Relaxed structures: Fm-3m SrF2(111) on I-42d AgAlSe2(101)

8 cells of SrF2(111) on 3 of AgAlSe2(101), with [1-21] along [11-1]; the film is strained by +1.0% and −4.7% in the plane and +1.9% along its normal. The learned potential PET-MAD placed the film on the substrate, for up to three pairs of terminations. DFT then relaxed up to 6 Å on each side of the interface, with the rest of the substrate held and the rest of the film rigid, and the same atoms of each slab alone.

The interface (24 Ag, 24 Al, 96 F, 48 Se and 48 Sr atoms), relaxed in r2SCAN+rVV10:
240
Lattice="-2.9881 6.2045 0 -14.9403 -6.2045 0 0 0 53.76" pbc="T T F"
Se -11.072 -3.287 6.862
Se -8.084 2.917 6.862
Se -2.108 2.917 6.862
Ag -15.181 -4.767 7.458
Ag -12.193 1.438 7.458
Ag -6.217 1.438 7.458
Ag -15.274 -2.007 8.235
Ag -9.298 -2.007 8.235
Ag -6.31 4.197 8.235
Se -16.297 0.427 8.722
Se -10.321 0.427 8.722
Se -4.345 0.427 8.722
Al -11.871 -3.825 9.006
Al -8.883 2.38 9.006
Al -2.907 2.38 9.006
Se -13.204 -1.959 9.785
Se -7.228 -1.959 9.785
Se -4.24 4.245 9.785
Al -11.952 -0.018 10.43
Al -5.976 -0.018 10.43
Al -2.987 6.187 10.43
Se -13.454 1.778 10.885
Se -7.478 1.777 10.885
Se -1.502 1.778 10.885
Ag -14.94 -2.43 11.73
Ag -8.964 -2.43 11.73
Ag -5.976 3.775 11.73
Se -16.652 -0.519 12.385
Se -10.676 -0.519 12.385
Se -4.7 -0.519 12.385
Ag -11.952 -4.812 13.04
Ag -8.964 1.392 13.04
Ag -2.988 1.392 13.04
Se -13.446 -2.797 13.885
Se -7.47 -2.797 13.885
Se -4.482 3.408 13.885
Al -11.952 -0.991 14.349
Al -5.976 -0.991 14.349
Al -2.988 5.214 14.349
Se -13.228 0.92 15.004
Se -7.252 0.92 15.004
Se -1.276 0.92 15.004
Al -14.94 -3.373 15.658
Al -8.964 -3.373 15.658
Al -5.976 2.831 15.658
Se -16.434 -1.567 16.122
Se -10.458 -1.567 16.122
Se -4.482 -1.567 16.122
Ag -14.94 0.448 16.968
Ag -8.964 0.448 16.968
Ag -2.988 0.448 16.968
Se -13.664 -3.845 17.622
Se -10.676 2.359 17.622
Se -4.7 2.359 17.622
Ag -11.952 -1.934 18.277
Ag -5.976 -1.934 18.277
Ag -2.988 4.27 18.277
Se -13.446 0.081 19.123
Se -7.47 0.082 19.123
Se -1.494 0.081 19.123
Al -14.94 -4.317 19.586
Al -11.952 1.887 19.586
Al -5.976 1.887 19.586
Se -16.216 -2.406 20.241
Se -10.24 -2.406 20.241
Se -7.252 3.798 20.241
Al -14.94 -0.495 20.896
Al -8.964 -0.495 20.896
Al -2.988 -0.495 20.896
Se -13.446 -4.894 21.36
Se -10.458 1.311 21.36
Se -4.482 1.311 21.36
Ag -3.09 3.387 22.11
Ag -12.019 -2.812 22.192
Ag -8.994 3.356 22.205
Se -13.686 -0.877 22.893
Se -7.683 -0.94 22.856
Se -4.68 5.316 22.877
Ag -14.861 -5.207 23.563
Ag -5.717 0.704 23.625
Ag -11.727 0.831 23.668
Se -10.394 -3.301 24.245
Se -7.311 2.788 24.17
Se -1.513 3.02 24.217
Al -8.905 -1.51 24.832
Al -15.069 -1.301 24.8
Al -5.948 4.657 24.789
Se -10.175 0.312 25.741
Se -4.196 0.269 25.699
Se -16.329 0.541 25.651
Al -12.084 -3.651 25.853
Al -8.855 2.293 25.891
Al -2.927 2.269 25.934
Se -7.244 -2.092 26.425
Se -13.613 -1.972 26.535
Se -4.551 3.914 26.611
F -11.342 -3.676 27.423
F -2.074 2.021 27.442
F -8.037 2.138 27.438
F -16.386 -0.966 28.442
F -12.629 0.59 28.432
F -9.389 -1.683 28.528
F -5.538 -0.082 28.624
Sr -7.86 0.005 29.014
Sr -15.437 -2.987 29.053
Sr -11.593 -1.402 29.06
Sr -14.887 0.739 29.076
Sr -11.423 2.47 29.064
Sr -7.422 4.134 29.117
Sr -4.403 1.859 29.184
Sr -3.69 5.517 29.179
F -2.912 0.122 29.733
F -14.265 -4.928 29.79
F -6.786 -2.141 29.889
F -13.915 -1.362 29.944
F -10.148 0.551 29.863
F -6.811 1.932 29.922
F -2.662 3.377 29.948
F -10.758 -3.525 30.024
F -5.221 3.914 30.077
F -7.913 0.059 31.534
F -15.394 -2.998 31.569
F -11.635 -1.381 31.553
F -15.022 0.834 31.552
F -4.236 1.633 31.612
F -11.335 2.456 31.564
F -7.578 4.09 31.567
F -3.691 5.614 31.595
Sr -6.892 -1.945 32.428
Sr -13.985 -1.179 32.448
Sr -3.103 -0.398 32.364
Sr -10.235 0.407 32.402
Sr -6.542 1.958 32.404
Sr -2.813 3.47 32.436
Sr -14.335 -5.016 32.454
Sr -10.637 -3.487 32.452
F -12.963 -3.226 33.298
F -9.228 -1.675 33.298
F -16.325 -0.899 33.298
F -5.493 -0.124 33.298
F -12.59 0.652 33.298
F -1.758 1.427 33.298
F -8.855 2.203 33.298
F -5.12 3.754 33.298
F -14.391 -5.046 34.948
F -10.656 -3.495 34.948
F -6.921 -1.943 34.948
F -14.017 -1.168 34.948
F -3.186 -0.392 34.948
F -10.282 0.383 34.948
F -6.547 1.934 34.948
F -2.812 3.486 34.948
Sr -12.993 -3.232 35.822
Sr -9.258 -1.681 35.822
Sr -16.354 -0.905 35.822
Sr -5.523 -0.129 35.822
Sr -12.619 0.646 35.822
Sr -1.788 1.422 35.822
Sr -8.884 2.197 35.822
Sr -5.149 3.748 35.822
F -15.329 -2.968 36.694
F -11.594 -1.417 36.694
F -7.859 0.135 36.694
F -14.955 0.91 36.694
F -4.123 1.686 36.694
F -11.22 2.461 36.694
F -7.485 4.012 36.694
F -3.75 5.564 36.694
F -13.021 -3.236 38.345
F -9.286 -1.685 38.345
F -16.383 -0.909 38.345
F -5.551 -0.134 38.345
F -12.648 0.642 38.345
F -1.816 1.417 38.345
F -8.913 2.193 38.345
F -5.178 3.744 38.345
Sr -15.358 -2.973 39.218
Sr -11.623 -1.422 39.218
Sr -7.888 0.129 39.218
Sr -14.985 0.905 39.218
Sr -4.153 1.68 39.218
Sr -11.25 2.456 39.218
Sr -7.515 4.007 39.218
Sr -3.78 5.558 39.218
F -14.333 -5.036 40.091
F -10.598 -3.485 40.091
F -6.863 -1.934 40.091
F -13.959 -1.158 40.091
F -3.127 -0.383 40.091
F -10.224 0.393 40.091
F -6.489 1.944 40.091
F -2.754 3.495 40.091
F -15.387 -2.978 41.741
F -11.652 -1.426 41.741
F -7.917 0.125 41.741
F -15.013 0.9 41.741
F -4.182 1.676 41.741
F -11.278 2.451 41.741
F -7.543 4.003 41.741
F -3.808 5.554 41.741
Sr -14.359 -5.042 42.616
Sr -10.624 -3.491 42.616
Sr -6.889 -1.939 42.616
Sr -13.985 -1.164 42.616
Sr -3.154 -0.388 42.616
Sr -10.25 0.387 42.616
Sr -6.515 1.938 42.616
Sr -2.78 3.49 42.616
F -12.961 -3.227 43.494
F -9.226 -1.676 43.494
F -16.323 -0.9 43.494
F -5.491 -0.125 43.494
F -12.588 0.651 43.494
F -1.756 1.427 43.494
F -8.852 2.202 43.494
F -5.117 3.753 43.494
F -14.401 -5.046 45.114
F -10.666 -3.495 45.114
F -6.931 -1.944 45.114
F -14.027 -1.168 45.114
F -3.195 -0.392 45.114
F -10.292 0.383 45.114
F -6.557 1.934 45.114
F -2.822 3.485 45.114
Sr -13.002 -3.232 45.994
Sr -9.267 -1.68 45.994
Sr -16.363 -0.905 45.994
Sr -5.531 -0.129 45.994
Sr -12.628 0.646 45.994
Sr -1.796 1.422 45.994
Sr -8.893 2.197 45.994
Sr -5.158 3.749 45.994
F -15.353 -2.97 46.861
F -11.618 -1.418 46.861
F -7.883 0.133 46.861
F -14.98 0.908 46.861
F -4.148 1.684 46.861
F -11.245 2.459 46.861
F -7.51 4.011 46.861
F -3.775 5.562 46.861

The strained slab of Fm-3m SrF2(111) alone (96 F and 48 Sr atoms), relaxed in r2SCAN+rVV10:
144
Lattice="-2.9881 6.2045 0 -14.9403 -6.2045 0 0 0 32" pbc="T T F"
F -12.98 -3.23 6.661
F -9.247 -1.678 6.659
F -16.34 -0.903 6.66
F -5.509 -0.128 6.661
F -12.608 0.647 6.659
F -1.775 1.423 6.661
F -8.872 2.199 6.66
F -5.137 3.75 6.659
Sr -15.332 -2.968 7.527
Sr -11.597 -1.416 7.525
Sr -7.863 0.135 7.528
Sr -14.959 0.91 7.528
Sr -4.127 1.685 7.525
Sr -11.223 2.46 7.525
Sr -7.488 4.012 7.525
Sr -3.753 5.563 7.526
F -14.307 -5.032 8.406
F -10.57 -3.479 8.406
F -6.837 -1.93 8.405
F -13.934 -1.154 8.407
F -3.101 -0.379 8.406
F -10.196 0.397 8.405
F -6.463 1.948 8.406
F -2.728 3.5 8.406
F -15.371 -2.972 10.026
F -11.637 -1.42 10.025
F -7.902 0.13 10.025
F -14.999 0.906 10.026
F -4.167 1.68 10.025
F -11.263 2.456 10.025
F -7.529 4.009 10.024
F -3.793 5.561 10.026
Sr -14.346 -5.035 10.905
Sr -10.611 -3.484 10.903
Sr -6.875 -1.933 10.903
Sr -13.972 -1.158 10.904
Sr -3.14 -0.383 10.903
Sr -10.238 0.393 10.904
Sr -6.502 1.944 10.903
Sr -2.768 3.496 10.904
F -12.946 -3.221 11.779
F -9.211 -1.67 11.779
F -16.308 -0.895 11.779
F -5.476 -0.119 11.779
F -12.573 0.656 11.779
F -1.741 1.432 11.779
F -8.838 2.208 11.779
F -5.103 3.759 11.779
F -14.374 -5.041 13.429
F -10.639 -3.49 13.429
F -6.904 -1.939 13.429
F -14.001 -1.163 13.429
F -3.169 -0.388 13.429
F -10.265 0.388 13.429
F -6.53 1.939 13.429
F -2.795 3.49 13.429
Sr -12.976 -3.227 14.302
Sr -9.241 -1.676 14.302
Sr -16.338 -0.9 14.302
Sr -5.506 -0.125 14.302
Sr -12.602 0.651 14.302
Sr -1.771 1.426 14.302
Sr -8.867 2.202 14.302
Sr -5.132 3.753 14.302
F -15.312 -2.963 15.175
F -11.577 -1.412 15.175
F -7.842 0.139 15.175
F -14.938 0.915 15.175
F -4.107 1.69 15.175
F -11.203 2.466 15.175
F -7.468 4.017 15.175
F -3.733 5.568 15.175
F -13.005 -3.231 16.825
F -9.269 -1.68 16.825
F -16.366 -0.905 16.825
F -5.534 -0.129 16.825
F -12.631 0.647 16.825
F -1.799 1.422 16.825
F -8.896 2.198 16.825
F -5.161 3.749 16.825
Sr -15.342 -2.969 17.699
Sr -11.607 -1.417 17.699
Sr -7.871 0.134 17.699
Sr -14.968 0.909 17.699
Sr -4.136 1.685 17.699
Sr -11.233 2.46 17.699
Sr -7.498 4.012 17.699
Sr -3.763 5.563 17.699
F -14.316 -5.031 18.571
F -10.581 -3.48 18.571
F -6.846 -1.929 18.571
F -13.942 -1.153 18.571
F -3.111 -0.378 18.571
F -10.207 0.398 18.571
F -6.472 1.949 18.571
F -2.737 3.5 18.571
F -15.37 -2.973 20.222
F -11.635 -1.422 20.222
F -7.9 0.13 20.222
F -14.997 0.905 20.222
F -4.165 1.681 20.222
F -11.261 2.456 20.222
F -7.527 4.007 20.222
F -3.791 5.558 20.222
Sr -14.342 -5.037 21.097
Sr -10.607 -3.486 21.097
Sr -6.872 -1.935 21.097
Sr -13.969 -1.159 21.097
Sr -3.137 -0.384 21.097
Sr -10.234 0.392 21.097
Sr -6.498 1.943 21.097
Sr -2.763 3.494 21.097
F -12.944 -3.222 21.975
F -9.209 -1.671 21.975
F -16.306 -0.895 21.975
F -5.474 -0.12 21.975
F -12.571 0.656 21.975
F -1.739 1.431 21.975
F -8.836 2.207 21.975
F -5.101 3.758 21.975
F -14.384 -5.041 23.595
F -10.649 -3.49 23.595
F -6.914 -1.939 23.595
F -14.01 -1.163 23.595
F -3.179 -0.388 23.595
F -10.275 0.388 23.595
F -6.54 1.939 23.595
F -2.805 3.49 23.595
Sr -12.985 -3.227 24.475
Sr -9.25 -1.676 24.475
Sr -16.346 -0.9 24.475
Sr -5.515 -0.125 24.475
Sr -12.611 0.651 24.475
Sr -1.78 1.427 24.475
Sr -8.876 2.202 24.475
Sr -5.141 3.753 24.475
F -15.337 -2.965 25.341
F -11.602 -1.414 25.341
F -7.866 0.137 25.341
F -14.963 0.913 25.341
F -4.131 1.689 25.341
F -11.228 2.464 25.341
F -7.493 4.015 25.341
F -3.758 5.566 25.341

The interface (24 Ag, 24 Al, 96 F, 48 Se and 48 Sr atoms), relaxed in r2SCAN+rVV10:
240
Lattice="-2.9881 6.2045 0 -14.9403 -6.2045 0 0 0 53.76" pbc="T T F"
Se -16.347 0.529 6.599
Se -10.371 0.529 6.599
Se -4.395 0.529 6.599
Se -13.283 -1.838 7.423
Se -7.307 -1.838 7.423
Se -4.319 4.367 7.423
Al -12.325 -3.951 7.707
Al -9.337 2.254 7.707
Al -3.361 2.254 7.707
Al -11.924 -0.061 8.259
Al -5.948 -0.061 8.259
Al -2.96 6.144 8.259
Se -13.302 1.885 8.846
Se -7.326 1.885 8.846
Se -1.349 1.885 8.846
Ag -14.767 -2.226 9.552
Ag -8.791 -2.226 9.552
Ag -5.803 3.979 9.552
Se -16.661 -0.514 10.278
Se -10.685 -0.514 10.278
Se -4.709 -0.514 10.278
Ag -11.941 -4.8 10.866
Ag -8.952 1.404 10.866
Ag -2.976 1.404 10.866
Se -13.446 -2.797 11.769
Se -7.47 -2.797 11.769
Se -4.482 3.408 11.769
Al -11.952 -0.991 12.233
Al -5.976 -0.991 12.233
Al -2.988 5.214 12.233
Se -13.228 0.92 12.887
Se -7.252 0.92 12.887
Se -1.276 0.92 12.887
Al -14.94 -3.373 13.542
Al -8.964 -3.373 13.542
Al -5.976 2.831 13.542
Se -16.434 -1.567 14.006
Se -10.458 -1.567 14.006
Se -4.482 -1.567 14.006
Ag -14.94 0.448 14.851
Ag -8.964 0.448 14.851
Ag -2.988 0.448 14.851
Se -13.664 -3.845 15.506
Se -10.676 2.359 15.506
Se -4.7 2.359 15.506
Ag -11.952 -1.934 16.161
Ag -5.976 -1.934 16.161
Ag -2.988 4.27 16.161
Se -13.446 0.081 17.006
Se -7.47 0.082 17.006
Se -1.494 0.081 17.006
Al -14.94 -4.317 17.47
Al -11.952 1.887 17.47
Al -5.976 1.887 17.47
Se -16.216 -2.406 18.125
Se -10.24 -2.406 18.125
Se -7.252 3.798 18.125
Al -14.94 -0.495 18.779
Al -8.964 -0.495 18.779
Al -2.988 -0.495 18.779
Se -13.446 -4.894 19.243
Se -10.458 1.311 19.243
Se -4.482 1.311 19.243
Ag -11.952 -2.878 20.089
Ag -8.964 3.326 20.089
Ag -2.988 3.326 20.089
Se -13.664 -0.967 20.744
Se -7.688 -0.967 20.744
Se -4.7 5.237 20.744
Ag -14.911 -5.298 21.423
Ag -11.946 0.936 21.433
Ag -5.989 0.935 21.39
Se -7.433 2.99 22.21
Se -1.461 2.95 22.233
Se -10.472 -3.247 22.263
Al -14.913 -1.462 22.73
Al -8.949 -1.469 22.716
Al -5.957 4.782 22.719
Se -10.158 0.505 23.337
Se -4.223 0.53 23.3
Se -16.184 0.476 23.384
Al -11.873 -3.852 24.131
Al -8.829 2.401 24.057
Al -2.938 2.429 24.057
Se -7.343 -1.936 24.437
Se -4.347 4.356 24.437
Se -13.346 -1.94 24.499
Ag -6.231 0.446 24.889
Ag -12.167 0.461 24.922
Ag -15.22 -5.592 24.989
Ag -15.216 -2.781 25.948
Ag -8.984 -3.046 25.952
Ag -5.799 3.045 26.016
Se -11.011 -4.484 26.209
Se -7.992 1.827 26.152
Se -2.192 1.83 26.189
F -4.823 2.64 28.321
F -8.772 -2.824 28.383
F -15.858 -2.044 28.351
F -12.194 -0.509 28.441
F -5.119 -1.262 28.469
F -1.339 0.215 28.583
F -12.704 -4.382 28.652
F -8.514 1 28.848
Sr -11.235 -2.581 29.301
Sr -14.545 -0.22 29.31
Sr -3.716 0.531 29.275
Sr -3.348 4.383 29.308
Sr -14.958 -4.139 29.394
Sr -7.43 -1.022 29.38
Sr -10.834 1.278 29.383
Sr -7.132 2.873 29.366
F -13.564 -2.272 30.219
F -9.834 -0.848 30.231
F -16.892 -0.054 30.219
F -6.002 0.828 30.204
F -13.15 1.595 30.19
F -2.354 2.356 30.187
F -5.692 4.656 30.196
F -9.46 3.141 30.253
F -14.982 -4.136 31.841
F -11.259 -2.594 31.826
F -7.496 -1.012 31.846
F -14.594 -0.236 31.821
F -3.75 0.523 31.803
F -10.869 1.288 31.842
F -7.135 2.854 31.844
F -3.4 4.388 31.818
Sr -13.575 -2.31 32.71
Sr -9.844 -0.776 32.71
Sr -16.933 0.001 32.708
Sr -6.095 0.791 32.706
Sr -13.209 1.566 32.711
Sr -2.379 2.334 32.716
Sr -9.469 3.11 32.728
Sr -5.73 4.668 32.702
F -12.551 -4.381 33.575
F -8.816 -2.83 33.575
F -15.912 -2.055 33.575
F -5.081 -1.279 33.575
F -12.177 -0.503 33.575
F -1.346 0.272 33.575
F -8.442 1.048 33.575
F -4.707 2.599 33.575
F -13.605 -2.323 35.226
F -9.87 -0.772 35.226
F -16.967 0.004 35.226
F -6.135 0.779 35.226
F -13.232 1.555 35.226
F -2.4 2.331 35.226
F -9.496 3.106 35.226
F -5.761 4.657 35.226
Sr -12.58 -4.387 36.099
Sr -8.845 -2.836 36.099
Sr -15.942 -2.06 36.099
Sr -5.11 -1.284 36.099
Sr -12.207 -0.509 36.099
Sr -1.375 0.267 36.099
Sr -8.472 1.042 36.099
Sr -4.737 2.594 36.099
F -14.916 -4.123 36.972
F -11.181 -2.571 36.972
F -7.446 -1.02 36.972
F -14.543 -0.245 36.972
F -3.711 0.531 36.972
F -10.808 1.306 36.972
F -7.073 2.857 36.972
F -3.337 4.409 36.972
F -12.609 -4.391 38.622
F -8.874 -2.84 38.622
F -15.97 -2.064 38.622
F -5.139 -1.289 38.622
F -12.235 -0.513 38.622
F -1.404 0.262 38.622
F -8.5 1.038 38.622
F -4.765 2.589 38.622
Sr -14.946 -4.128 39.495
Sr -11.211 -2.577 39.495
Sr -7.476 -1.026 39.495
Sr -14.572 -0.25 39.495
Sr -3.741 0.525 39.495
Sr -10.837 1.301 39.495
Sr -7.102 2.852 39.495
Sr -3.367 4.403 39.495
F -13.547 -2.313 40.368
F -9.812 -0.762 40.368
F -16.908 0.014 40.368
F -6.077 0.789 40.368
F -13.173 1.565 40.368
F -2.341 2.34 40.368
F -9.438 3.116 40.368
F -5.703 4.667 40.368
F -14.975 -4.133 42.018
F -11.239 -2.581 42.018
F -7.504 -1.03 42.018
F -14.601 -0.255 42.018
F -3.769 0.521 42.018
F -10.866 1.297 42.018
F -7.131 2.848 42.018
F -3.396 4.399 42.018
Sr -13.573 -2.319 42.893
Sr -9.838 -0.768 42.893
Sr -16.934 0.008 42.893
Sr -6.103 0.784 42.893
Sr -13.199 1.559 42.893
Sr -2.368 2.335 42.893
Sr -9.464 3.11 42.893
Sr -5.729 4.661 42.893
F -12.549 -4.382 43.772
F -8.813 -2.831 43.772
F -15.91 -2.055 43.772
F -5.078 -1.28 43.772
F -12.175 -0.504 43.772
F -1.343 0.272 43.772
F -8.44 1.047 43.772
F -4.705 2.598 43.772
F -13.615 -2.323 45.392
F -9.88 -0.772 45.392
F -16.976 0.004 45.392
F -6.144 0.779 45.392
F -13.241 1.555 45.392
F -2.409 2.331 45.392
F -9.506 3.106 45.392
F -5.771 4.657 45.392
Sr -12.589 -4.386 46.271
Sr -8.854 -2.835 46.271
Sr -15.951 -2.06 46.271
Sr -5.119 -1.284 46.271
Sr -12.216 -0.509 46.271
Sr -1.384 0.267 46.271
Sr -8.481 1.042 46.271
Sr -4.745 2.594 46.271
F -14.941 -4.125 47.138
F -11.206 -2.573 47.138
F -7.471 -1.022 47.138
F -14.567 -0.247 47.138
F -3.736 0.529 47.138
F -10.832 1.304 47.138
F -7.097 2.856 47.138
F -3.362 4.407 47.138
